Relaxed surfaces of Mn3TeO6 (R-3)

Miller indices refer to the conventional cell with roughly a = 8.8 Å, c = 10.7 Å. A slab's termination, or an adsorbate's site, needn't be the most stable one. Unless it was free, the lattice is the bulk crystal's, which may come from another functional.

A (10-11) slab (12 Mn, 24 O and 4 Te atoms), relaxed in r2SCAN with the first 16 atoms held:
40
Lattice="6.2203 0 0 -0.0626 6.2165 0 0 0 25.8968" pbc="T T F"
Te 0.063 0.06 10.69
Mn 2.785 1.632 11.004
O 0.583 1.903 10.972
O 4.447 0.351 11.22
O 2.71 3.598 11.963
Mn 0.355 3.565 12.255
O 0.305 5.761 12.532
Mn 4.745 0.401 13.426
O 2.771 1.354 13.365
O 5.014 2.756 13.382
Te 3.174 3.198 13.802
O 1.333 3.639 14.223
O 3.577 5.042 14.239
Mn 1.602 5.994 14.179
O 6.043 0.635 15.072
Mn 5.992 2.831 15.349
O 2.671 1.197 7.279
O 5.019 2.311 7.339
Te 3.1 3.215 7.434
Mn 4.387 0.663 7.852
O 1.291 3.862 7.978
Mn 1.572 5.856 8.049
O 3.704 5.151 8.242
O 6.054 0.481 8.797
Mn 6.086 2.902 8.999
O 3.424 2.783 9.323
O 1.842 5.99 10.209
O 5.72 4.421 10.424
Mn 3.509 4.651 10.351
O 3.675 2.799 15.628
O 1.912 6.154 16.32
O 5.784 4.451 16.63
Mn 3.523 4.743 16.722
Te 0.119 0.139 16.948
Mn 2.964 1.68 17.199
O 0.571 1.996 17.298
O 4.509 0.345 17.408
Mn 0.864 3.791 18
O 2.639 3.496 18.088
O 0.692 5.562 18.582
